Relaxed surfaces of Ca6La6ScHf6Al12SbO48 (R-3)

Miller indices refer to the conventional cell with roughly a = 18.0 Å, c = 10.8 Å. A slab's termination, or an adsorbate's site, needn't be the most stable one. Unless it was free, the lattice is the bulk crystal's, which may come from another functional.

A (10-11) slab (24 Al, 12 Ca, 12 Hf, 12 La, 96 O, 2 Sb and 2 Sc atoms), relaxed in r2SCAN with the first 83 atoms held:
160
Lattice="11.0155 0 0 -3.7292 10.365 0 0 0 33.3991" pbc="T T F"
O 1.347 3.841 12.216
O 0.534 6.775 12.284
O 6.315 2.84 12.357
O 6.592 7.708 12.553
Ca 2.87 0.065 12.776
Al 4.59 2.664 12.783
La 6.485 5.249 12.824
Al -2.677 7.916 12.848
O 4.205 4.359 13.201
O 8.742 6.215 13.217
O 6.781 0.023 13.316
O 9.819 0.206 13.366
Al 0.94 3.386 13.897
Al 0.953 7.27 13.947
La 4.598 8.546 13.944
Ca 8.369 2.055 13.95
O -0.769 3.834 13.953
O 2.678 6.803 13.98
O 4.3 1.495 14.104
O -2.354 9.12 14.105
O 1.265 1.67 14.265
O 0.635 8.972 14.302
O 7.508 4.133 14.843
O 5.495 6.445 14.902
Hf 0.086 0.122 15.02
Hf 5.594 0.122 15.02
Hf -1.779 5.305 15.02
Sc 3.729 5.305 15.02
O 1.964 4.165 15.138
O -0.05 6.477 15.198
O 6.823 1.638 15.738
O 6.194 8.94 15.775
O 9.812 1.49 15.935
O 3.158 9.115 15.936
La 2.86 2.064 16.096
Al 6.506 3.34 16.093
O 4.78 3.807 16.06
O 8.227 6.776 16.087
Al 6.518 7.224 16.144
Ca -0.91 8.555 16.09
O 1.369 0.039 16.675
O 4.407 0.222 16.725
O -1.283 4.395 16.823
O 3.254 6.251 16.839
Al -0.881 2.694 17.192
La 0.974 5.361 17.216
Ca 8.318 0.18 17.264
Al 2.868 7.946 17.258
O 0.866 2.902 17.487
O 1.143 7.77 17.683
O 6.924 3.835 17.756
O 6.112 6.769 17.825
O 3.862 2.31 18.347
Al -2.661 9.804 18.327
Al 4.791 0.788 18.375
La 4.714 4.736 18.355
Ca 8.358 6.057 18.373
O -1.637 8.36 18.36
O 3.868 8.643 18.538
O 9.19 2.034 18.554
O 6.618 9.587 18.685
O 6.496 1.059 18.766
O 2.438 4.981 19.296
O -0.427 5.933 19.306
Sb 1.951 2.775 19.472
Hf 7.458 2.775 19.472
Hf 0.086 7.957 19.472
Hf 5.594 7.957 19.472
O 1.464 0.569 19.649
O 0.599 9.982 19.638
O 8.42 4.491 20.179
O 4.57 6.328 20.259
O 5.727 3.516 20.391
O 7.32 7.272 20.407
La 10.202 0.814 20.59
O 0.04 3.24 20.598
Al -0.89 4.762 20.57
Al 2.833 6.111 20.618
O 1.809 7.555 20.585
Ca 2.83 9.858 20.572
O 5.076 9.146 21.12
O 7.993 1.714 21.188
O -0.971 8.145 21.262
O -1.34 4.385 7.831
O 10.56 1.131 7.858
Al 9.991 2.715 8.381
O 7.269 6.194 8.398
Ca 0.727 5.217 8.542
O 2.576 9.41 8.484
La 4.714 10.337 8.533
O 8.359 2.252 8.822
O 4.551 7.542 8.76
Al 8.667 5.301 9.001
O -0.594 9.012 8.97
O 2.455 1.379 9.131
Ca 4.65 0.494 9.223
La -2.677 10.016 9.162
O 5.609 2.771 9.363
Al 2.981 8.033 9.433
O 0.074 3.313 9.682
O 2.74 4.268 9.656
O 1.645 6.935 9.674
O -0.987 6.157 9.815
Sb 6.106 6.928 9.791
Al 4.389 3.753 10.019
O 6.123 10.043 10.303
O 6.968 0.609 10.525
Hf 1.735 2.589 10.515
Hf 7.341 2.586 10.513
O 7.996 4.569 10.545
Hf -0.142 7.897 10.503
O 5.051 5.32 10.648
O 3.736 2.451 11.304
O 3.342 8.271 11.264
O 0.873 9.67 11.323
O 0.883 0.991 11.429
O -1.766 8.577 11.506
Al 10.125 0.747 11.669
O 9.106 2.216 11.707
Ca -0.952 4.566 11.666
La 2.657 5.836 11.67
Al 2.593 9.843 11.66
O 3.061 2.535 21.545
La 2.919 0.156 21.623
Al 4.786 2.849 21.713
Ca 6.503 5.402 21.703
Al -2.691 7.923 21.677
O 5.209 1.109 22.124
O -0.443 5.409 22.158
O -3.045 9.627 22.18
O 2.603 5.478 22.272
Al 4.693 8.648 22.786
O 10.117 1.666 22.949
Al 8.417 2.216 22.884
La 1.097 3.538 22.937
O 2.988 9.136 22.893
O 5.138 3.95 22.997
O 8.004 6.82 23.046
Ca 1.287 7.312 23.047
O 5.102 6.958 23.083
O 8.079 3.928 23.324
Hf 5.765 0.286 23.803
Hf -1.511 5.353 23.781
Sc 0.111 0.152 23.886
O 1.91 1.29 23.924
O 0.236 9.445 23.855
O 5.732 9.351 24.048
O 7.341 1.446 24.062
Hf 3.843 5.529 24.052
O -0.32 4.107 24.578
Al 3.197 2.123 24.707
O 2.884 3.78 24.69
O 2.674 6.854 24.7
O -0.794 6.988 24.744
Al -1.07 8.651 24.678
Ca 6.276 3.409 24.809
La 6.599 7.391 24.915
O 4.747 1.55 25.116
O -2.617 9.189 25.153
O 5.54 5.466 25.339

A (10-11) slab (24 Al, 12 Ca, 12 Hf, 12 La, 96 O, 2 Sb and 2 Sc atoms), relaxed in r2SCAN with the first 83 atoms held:
160
Lattice="11.0155 0 0 -3.7292 10.365 0 0 0 33.3508" pbc="T T F"
O 1.347 3.841 12.117
O 0.534 6.775 12.185
O 6.315 2.84 12.259
O 6.592 7.708 12.455
Ca 2.87 0.065 12.677
Al 4.59 2.664 12.684
La 6.485 5.249 12.726
Al -2.677 7.916 12.749
O 4.205 4.359 13.103
O 8.742 6.215 13.119
O 6.781 0.023 13.217
O 9.819 0.206 13.267
Al 0.94 3.386 13.798
Al 0.953 7.27 13.848
La 4.598 8.546 13.846
Ca 8.369 2.055 13.852
O -0.769 3.834 13.855
O 2.678 6.803 13.882
O 4.3 1.495 14.005
O -2.354 9.12 14.007
O 1.265 1.67 14.167
O 0.635 8.972 14.204
O 7.508 4.133 14.744
O 5.495 6.445 14.803
Hf 0.086 0.122 14.922
Hf 5.594 0.122 14.922
Hf -1.779 5.305 14.922
Sc 3.729 5.305 14.922
O 1.964 4.165 15.04
O -0.05 6.477 15.099
O 6.823 1.638 15.64
O 6.194 8.94 15.676
O 9.812 1.49 15.837
O 3.158 9.115 15.838
La 2.86 2.064 15.998
Al 6.506 3.34 15.995
O 4.78 3.807 15.962
O 8.227 6.776 15.989
Al 6.518 7.224 16.045
Ca -0.91 8.555 15.992
O 1.369 0.039 16.576
O 4.407 0.222 16.626
O -1.283 4.395 16.725
O 3.254 6.251 16.741
Al -0.881 2.694 17.094
La 0.974 5.361 17.117
Ca 8.318 0.18 17.166
Al 2.868 7.946 17.159
O 0.866 2.902 17.388
O 1.143 7.77 17.585
O 6.924 3.835 17.658
O 6.112 6.769 17.726
O 3.862 2.31 18.249
Al -2.661 9.804 18.229
Al 4.791 0.788 18.276
La 4.714 4.736 18.257
Ca 8.358 6.057 18.275
O -1.637 8.36 18.261
O 3.868 8.643 18.44
O 9.19 2.034 18.455
O 6.618 9.587 18.587
O 6.496 1.059 18.667
O 2.438 4.981 19.198
O -0.427 5.933 19.208
Sb 1.951 2.775 19.374
Hf 7.458 2.775 19.374
Hf 0.086 7.957 19.374
Hf 5.594 7.957 19.374
O 0.599 9.982 19.54
O 1.464 0.569 19.55
O 8.42 4.491 20.081
O 4.57 6.328 20.161
O 5.727 3.516 20.293
O 7.32 7.272 20.308
La 10.202 0.814 20.491
O 0.04 3.24 20.5
Al -0.89 4.762 20.472
Al 2.833 6.111 20.519
O 1.809 7.555 20.487
Ca 2.83 9.858 20.473
O 5.076 9.146 21.022
O 7.993 1.714 21.09
O -0.971 8.145 21.163
O 10.493 0.905 7.846
Al -0.869 2.573 8.23
La 8.258 0.122 8.288
O 2.404 9.572 8.301
Ca 0.895 5.218 8.471
O 4.53 8.04 8.599
O 8.446 2.477 8.668
O -0.548 9.004 8.898
O 2.392 1.373 8.984
O 7.461 7.391 9.096
La -2.645 9.867 9.071
Ca 4.556 0.6 9.151
O 5.622 2.823 9.247
Al 2.884 8.203 9.243
O 0.076 3.378 9.486
O 2.718 4.226 9.516
O 1.678 6.992 9.526
Al 8.409 6.06 9.612
O -0.903 6.138 9.706
Al 4.381 3.769 9.956
Sb 5.719 7.726 10.228
O 6.018 9.808 10.288
O 6.986 0.699 10.377
Hf 1.726 2.566 10.39
Hf 7.347 2.681 10.398
Hf -0.032 7.945 10.465
O 7.894 4.751 10.602
O 4.916 5.224 10.733
O 3.33 8.383 11.075
O 0.798 0.943 11.211
O 3.713 2.388 11.191
O 0.894 9.711 11.207
O -1.775 8.516 11.36
O 9.116 2.202 11.504
Al 10.086 0.704 11.582
Ca -0.887 4.565 11.646
La 2.738 5.797 11.622
Al 2.612 9.947 11.562
O 3.033 2.57 21.066
Al 4.746 2.89 21.601
Al -2.704 7.913 21.616
La 2.908 0.136 21.655
Ca 6.547 5.391 21.734
O 5.124 1.178 22.03
O -3.061 9.644 22.006
O -0.554 5.357 22.081
O 2.513 5.415 22.089
Al 4.686 8.634 22.733
O 10.108 1.632 22.789
Al 8.414 2.242 22.782
O 3.006 9.239 22.763
O 5.025 3.957 22.912
O 7.959 6.859 22.949
Ca 1.071 7.238 22.866
La 0.909 3.585 22.967
O 8.024 3.934 22.979
O 5.021 6.925 22.985
Hf 5.771 0.37 23.725
O 1.974 1.311 23.672
O 0.229 9.508 23.7
Sc 0.085 0.076 23.792
Hf -1.733 5.351 23.95
Hf 3.722 5.537 23.944
O 5.758 9.336 23.94
O 7.336 1.52 23.98
O -0.484 3.993 24.546
O 2.49 6.886 24.489
O -0.64 7.023 24.469
Al 3.185 2.165 24.592
O 2.729 3.788 24.576
Al -1.015 8.652 24.585
Ca 6.434 3.663 24.821
O 4.717 1.577 25.029
La 6.577 7.205 25.014
O -2.556 9.217 25.03
O 5.14 5.481 25.34
O 7.883 5.403 25.352

A (11-20) slab (24 Al, 12 Ca, 12 Hf, 12 La, 96 O, 2 Sb and 2 Sc atoms), relaxed in r2SCAN with the first 94 atoms held:
160
Lattice="10.8419 0 0 3.614 10.4058 0 0 0 34.407" pbc="T T F"
O 4.822 8.873 12.186
O 1.208 1.449 12.33
O 4.087 1.612 12.268
O 7.701 8.846 12.358
O 6.251 3.709 12.495
O 2.776 6.697 12.504
La 11.775 8.42 12.531
La 8.161 1.974 12.55
Al 4.515 3.312 12.594
Al 4.502 7.158 12.575
O 13.247 10.322 13.119
O 6.755 0.052 13.228
O 12.128 4.315 13.204
O 7.764 6.035 13.239
Al 11.73 2.644 13.621
Ca 9.958 5.207 13.708
Al 8.129 7.714 13.667
La 6.295 10.394 13.684
O 10.004 2.813 14.056
O 9.865 7.6 14.061
O 4.9 6.684 14.231
O 4.15 3.78 14.262
Ca 6.344 4.6 14.745
Ca 2.73 5.802 14.752
Al 13.568 9.802 14.799
Al 6.327 0.62 14.864
O 1.885 1.954 14.93
O 7.292 2.123 14.875
O 12.571 8.323 14.856
O 7.164 8.455 14.975
O 4.591 0.904 15.159
O 4.452 9.51 15.163
O 11.378 5.794 15.703
O 8.514 4.61 15.769
Hf 3.614 2.601 15.903
Hf 9.035 2.601 15.903
Hf 5.421 7.804 15.903
Hf 10.842 7.804 15.903
O 9.556 0.593 16.037
O 10.306 9.815 16.103
O 2.637 4.299 16.648
O 6.39 6.099 16.643
O 3.678 7.153 16.832
O 10.778 3.08 16.931
O 5.343 3.249 16.876
Al 11.743 4.583 16.943
Al 8.116 5.806 17.008
O 9.113 7.286 16.95
Ca 0.884 0.603 17.062
Ca 8.112 9.807 17.055
O 3.078 1.423 17.544
O 5.942 8.925 17.575
O 11.819 8.008 17.746
O 8.066 2.39 17.75
La 4.547 5.214 18.123
Al 13.555 7.895 18.139
Ca 11.726 10.402 18.099
Al 6.34 2.559 18.186
O 5.942 0.888 18.603
O 11.315 5.151 18.578
O 13.92 9.574 18.568
O 8.436 5.286 18.688
Al 2.713 1.891 19.212
Al 6.34 8.45 19.231
O 0.977 1.494 19.311
La 9.909 3.229 19.256
La 9.909 7.188 19.276
O 8.066 8.912 19.302
O 3.141 6.763 19.449
O 3.141 3.591 19.539
O 6.019 3.754 19.476
O 6.019 6.735 19.621
O 9.113 1.166 20.335
O 10.778 9.276 20.309
Hf 0 0 20.409
Hf 5.421 0 20.409
Sb 1.807 5.203 20.409
Sc 7.228 5.203 20.409
O 3.678 1.13 20.509
O 5.343 9.24 20.483
O 8.436 3.67 21.197
O 8.436 6.652 21.342
O 11.315 6.815 21.28
O 11.315 3.643 21.37
O 6.39 1.494 21.516
La 4.547 3.217 21.542
O 13.479 8.912 21.507
Al 8.116 1.955 21.587
La 4.547 7.177 21.562
Al 11.743 8.515 21.606
O 6.019 5.119 22.13
O 3.141 5.255 22.24
O 8.514 9.518 22.215
O 0.536 0.832 22.25
O 12.501 8.558 8.022
O 7.14 1.74 8.075
La 8.181 0.007 8.891
O 4.412 2.842 8.937
O 4.429 7.497 8.874
Al 6.117 2.548 9.183
Al 2.707 7.79 9.166
Ca 4.458 5.182 9.385
O 6.601 4.172 9.736
O 2.326 6.13 9.689
O 1.305 0.068 9.82
La 2.662 1.934 10.046
La 6.087 8.471 9.989
O 7.706 10.338 10.033
O 11.676 3.711 10.218
O 8.113 6.704 10.197
O 9.583 1.555 10.553
Al 10.116 3.182 10.551
Al 9.641 7.243 10.617
O 13.168 8.944 10.579
O 6.515 1.347 10.682
O 10.078 8.93 10.727
Hf 1.813 5.206 11.342
Hf 7.174 5.195 11.323
O 5.493 6.343 11.347
Sc 3.641 10.359 11.343
O 3.501 4.076 11.366
Sb 5.299 0.036 11.492
O 9.008 4.069 11.532
O 10.824 6.379 11.514
Al 0.899 2.504 22.626
Al 8.116 7.85 22.579
Ca 2.726 0.001 22.692
La 9.901 5.178 22.679
O 2.627 2.403 23.022
O 6.404 8.014 23.025
O 8.469 1.48 23.28
O 11.416 8.981 23.301
Ca 6.296 0.493 23.711
Ca 13.613 9.89 23.717
Al 6.37 4.566 23.822
Al 2.696 5.856 23.893
O 9.029 7.123 23.914
O 5.32 3.127 23.968
O 10.853 3.272 23.959
O 3.713 7.321 24.014
O 8.084 4.207 24.116
O 11.812 6.199 24.12
O 4.091 0.653 24.685
O 4.983 9.771 24.687
Hf 3.435 2.644 24.827
Hf 5.612 7.783 24.842
Hf 9.285 2.58 24.932
Hf 10.592 7.803 24.906
O 6.091 5.83 25.009
O 2.957 4.59 25.082
O 10.184 0.886 25.58
O 9.709 9.505 25.572
O 1.844 2.191 25.929
O 7.213 8.21 25.939
Al 1.084 0.599 25.964
Ca 11.597 4.605 26.031
Ca 8.268 5.791 26.029
Al 7.974 9.805 25.953
O 9.47 3.818 26.396
O 10.382 6.574 26.375

A (02-21) slab (24 Al, 12 Ca, 12 Hf, 12 La, 96 O, 2 Sb and 2 Sc atoms), relaxed in r2SCAN with the first 60 atoms held:
160
Lattice="12.6698 0 0 -0.1497 12.6689 0 0 0 28.3066" pbc="T T F"
O 3.612 1.05 12.198
O 8.995 5.071 12.33
O 2.558 7.536 12.306
O 9.731 11.422 12.289
O 7.505 2.505 12.446
O 5.177 3.873 12.449
O 11.299 8.864 12.519
O 1.064 10.115 12.541
Sb 3.093 3.129 12.935
Hf 9.427 3.129 12.935
La 4.646 6.342 12.934
Al 7.85 6.268 12.948
Ca 10.966 6.325 12.882
Hf 3.018 9.464 12.935
Hf 9.353 9.464 12.935
La 1.389 12.586 12.937
Al 4.637 12.581 12.909
Al 10.855 12.66 12.923
Al 1.398 6.346 12.962
Ca 7.739 12.603 12.989
O 4.971 8.812 13.329
O 1.008 2.386 13.422
O 11.35 3.753 13.425
O 7.406 10.064 13.352
O 9.86 1.188 13.54
O 8.974 7.506 13.582
O 3.477 11.391 13.565
O 2.573 5.208 13.673
O 11.991 12.027 14.146
O 5.87 0.589 14.154
O 6.686 5.644 14.153
O 0.228 6.925 14.157
La 6.286 3.109 14.527
Al 6.196 9.433 14.475
Ca 12.529 9.392 14.511
Al 12.525 3.083 14.591
O 8.753 3.5 14.886
O 2.395 9.024 14.87
O 9.954 9.931 14.87
O 3.811 2.618 15.023
O 1.877 0.337 15.461
O 10.576 5.781 15.513
O 4.237 6.736 15.464
O 8.068 12.239 15.459
O 6.806 8.214 15.632
O 5.55 10.642 15.618
O 11.933 1.874 15.74
O 0.52 4.315 15.697
Ca 9.462 1.516 16.075
Al 9.359 4.631 16.131
La 3.034 4.682 16.147
Sc 6.185 6.259 16.102
Hf 12.52 6.259 16.102
La 9.336 7.835 16.057
Al 3.012 7.886 16.073
Ca 2.908 11.001 16.13
Al 9.27 11.082 16.052
Hf 6.11 12.593 16.102
Hf 12.445 12.593 16.102
Al 3.101 1.435 16.153
O 6.417 0.978 7.902
O 12.412 7.201 7.903
Ca 6.032 3.032 8.229
La 12.537 9.308 8.173
Al 6.194 9.46 8.23
O 9.861 2.716 8.4
Al 11.567 2.902 8.579
O 3.904 3.618 8.577
O 10.113 9.083 8.659
O 2.112 9.898 8.662
O 0.213 1.91 9.094
O 10.674 0.249 9.204
O 8.216 6.719 9.186
O 11.828 4.442 9.279
O 1.923 5.927 9.302
O 5.604 8.207 9.314
O 6.849 10.72 9.265
O 4.15 12.149 9.264
Hf 6.283 0.058 9.572
Hf -0.042 6.344 9.644
Al 9.559 1.525 9.719
La 3.231 1.585 9.662
Al 3.16 4.764 9.685
Al 9.478 7.855 9.751
Ca 2.9 7.963 9.843
Al 2.883 11.019 9.763
La 9.352 10.975 9.768
Ca 9.403 4.786 9.887
Hf 6.38 6.395 9.917
Sc 12.376 12.664 9.929
O 6.926 4.341 10.031
O 8.224 0.523 10.222
O 11.919 10.68 10.213
O 5.58 1.942 10.264
O 0.467 8.248 10.307
O 1.694 12.287 10.321
O 4.414 5.884 10.361
O 10.644 6.691 10.399
O 2.369 3.545 10.803
O 10.111 2.699 10.995
O 8.761 8.965 11.004
O 3.592 9.911 10.998
Al 6.321 3.163 11.283
La -0.019 3.27 11.405
Al 12.51 9.481 11.399
Ca 6.081 9.726 11.372
O 12.161 0.652 11.745
O 0.31 5.63 11.745
O 6.732 6.92 11.744
O 5.817 12.002 11.719
O 11.819 8.179 16.482
O 0.359 10.623 16.485
O 6.855 1.857 16.572
O 5.63 4.289 16.551
O 4.304 0.264 16.712
O 1.794 6.723 16.683
O 10.458 12.213 16.724
O 8.198 5.81 16.774
O 2.409 2.574 17.309
O 10.081 3.543 17.301
O 3.582 9.021 17.28
O 8.669 9.979 17.361
Al 12.462 9.396 17.666
Al 6.205 3.064 17.783
Ca 12.627 2.991 17.937
La 6.027 9.378 17.889
O 0.382 0.551 18.032
O 5.7 6.943 18.04
O 12.155 5.693 18.102
O 6.479 11.963 18.088
O 3.545 5.016 18.526
O 9.902 7.515 18.547
O 2.388 11.339 18.553
O 8.848 1.161 18.655
O 0.964 8.682 18.74
O 11.143 10.107 18.651
O 4.97 2.347 18.775
O 7.496 3.711 18.799
Al 7.96 12.327 18.813
Al 10.709 6.051 18.892
Hf 9.44 3.093 19.089
Ca 1.537 6.19 19.11
Hf 2.868 9.378 19.101
Ca 4.362 12.579 19.062
Hf 3.023 2.992 19.162
Sb 9.381 9.431 19.197
Al 4.521 6.301 19.265
Al 1.38 12.583 19.287
O 1.339 3.923 19.513
La 7.496 6.084 19.503
O 7.65 8.608 19.517
O 4.639 10.239 19.495
O 11.135 2.276 19.613
La 11.091 12.612 19.573
O 3.315 7.496 19.727
O 2.704 1.117 19.799
O 8.869 11.297 19.834
O 9.787 5.001 19.856
O 5.634 5.745 20.456
O 0.258 12.044 20.472

A (10-10) slab (24 Al, 12 Ca, 12 Hf, 12 La, 96 O, 2 Sb and 2 Sc atoms), relaxed in r2SCAN with the first 60 atoms held:
160
Lattice="10.8419 0 0 0 18.0233 0 0 0 26.0719" pbc="T T F"
O 6.755 1.831 11.548
O 1.208 16.302 11.516
Sc 0 0 11.6
Sb 5.421 0 11.6
La 2.681 2.286 11.611
Ca 8.112 6.701 11.604
Hf 0 9.012 11.6
Hf 5.421 9.012 11.6
Ca 2.73 11.322 11.596
La 8.161 15.737 11.589
O 9.633 1.721 11.683
O 4.087 16.192 11.652
Al 9.954 3.401 12.203
O 6.692 4.706 12.191
Ca 4.498 5.657 12.199
Ca 9.958 12.359 12.203
O 1.286 13.383 12.193
Al 4.515 14.557 12.22
O 10.306 7.17 12.432
O 0.838 3.766 12.496
O 4.9 10.818 12.488
O 6.251 14.262 12.504
O 7.164 8.912 12.729
O 1.729 9.086 12.766
O 7.764 11.876 13.023
O 9.633 17.09 13.049
O 1.208 0.788 13.132
O 2.328 6.178 13.081
O 4.452 7.905 13.094
O 9.865 10.109 13.094
O 4.087 0.961 13.16
O 6.755 17.153 13.212
Al 8.129 10.208 13.491
La 8.161 1.133 13.585
O 3.55 3.577 13.55
Al 2.726 7.834 13.555
O 8.957 14.49 13.554
La 2.681 16.87 13.574
O 8.957 3.459 13.683
O 3.55 14.545 13.723
O 8.205 6.348 13.998
O 2.776 11.67 13.99
Al 9.941 6.742 14.111
Hf 1.807 4.506 14.201
Hf 7.228 4.506 14.201
Al 4.502 11.235 14.159
Hf 1.807 13.517 14.201
Hf 7.228 13.517 14.201
Al 9.954 15.8 14.244
Al 4.515 2.27 14.292
O 6.251 2.663 14.405
O 0.838 15.365 14.413
O 5.499 5.553 14.72
O 0.064 12.489 14.68
Al 0.888 1.178 14.847
La 6.295 7.878 14.817
La 0.933 10.165 14.829
O 5.499 12.545 14.849
O 0.064 5.434 14.852
Al 6.327 16.827 14.912
O 4.077 3.144 7.82
O 9.213 15.158 7.988
O 6.318 1.129 8.149
O 3.183 8.346 8.066
O 0.233 9.824 8.078
O 0.843 16.978 8.075
O 5.391 5.938 8.348
La 10.183 7.905 8.3
O 7.15 8.693 8.317
La 4.55 10.037 8.329
O 10.802 12.604 8.433
Al 4.803 1.773 8.512
O 10.046 2.706 8.646
O 5.11 12.313 8.563
Al 10.202 16.391 8.606
O 10.779 5.675 8.682
O 4.526 15.251 8.677
Hf 3.973 4.767 8.967
Al 6.587 7.076 8.953
Al 0.773 11.172 9.016
Hf 9.179 13.406 8.979
O 8.158 6.285 9.095
O 2.534 11.626 9.098
Hf 3.583 13.377 9.143
Al 0.789 2.452 9.238
Hf 9.206 4.595 9.153
Al 6.128 15.47 9.23
La 8.105 1.202 9.412
La 2.617 16.863 9.387
Al 7.853 9.872 9.532
O 8.333 11.61 9.549
O 7.481 3.492 9.573
O 1.931 14.569 9.586
O 1.936 3.656 9.681
Al 2.741 7.909 9.675
O 3.926 0.912 9.752
O 7.215 14.244 9.752
O 9.568 17.226 10.02
O 6.67 16.896 10.051
O 1.148 1.039 10.174
O 3.126 6.225 10.168
O 1.016 7.938 10.159
O 6.249 10.182 10.2
O 9.118 8.885 10.343
O 3.678 9.184 10.514
O 4.734 3.812 10.562
O 6.086 7.312 10.665
O 10.001 14.21 10.677
O 0.5 10.868 10.798
Ca 6.331 12.325 10.821
Ca 0.977 5.7 10.927
Al 6.447 3.485 10.979
O 4.123 13.292 11.047
Al 0.92 14.612 11.006
O 9.599 4.686 11.068
O 2.305 8.18 15.227
O 10.024 1.111 15.271
O 7.85 9.796 15.267
O 4.612 16.912 15.264
O 1.304 2.827 15.376
O 10.202 8.062 15.423
O 4.921 10.037 15.445
O 6.714 15.158 15.423
O 1.786 17.929 15.649
O 7.214 0.083 15.705
O 4.24 1.709 15.913
O 8.109 12.739 15.941
O 9.637 16.335 15.862
O 2.75 5.2 15.95
Ca 9.863 3.317 16.166
O 7.773 4.432 16.174
Al 4.523 5.573 16.245
Al 9.913 12.495 16.172
O 2.364 13.555 16.195
Ca 4.408 14.751 16.151
O 10.123 10.764 16.498
O 4.752 7.3 16.574
O 7.753 7.338 16.739
Sb 9.051 9.056 16.744
La 6.317 11.38 16.729
Hf 8.851 0.117 16.846
Sc 3.401 8.777 16.8
O 2.429 10.646 16.802
Hf 3.393 17.942 16.828
Ca 6.38 2.592 16.86
La 0.999 6.581 16.935
Ca 0.934 15.453 16.853
Al 8.377 5.781 17.04
Al 3.014 12.201 17.025
Ca 3.033 3.068 17.243
O 10.303 13.778 17.238
Ca 8.432 15.007 17.228
O 4.939 4.26 17.288
O 8.511 1.971 17.399
O 3.064 16.069 17.376
O 9.912 5.43 17.641
O 4.599 12.557 17.57
O 2.201 7.955 18.03
O 2.979 1.123 18.227
O 8.535 16.902 18.255
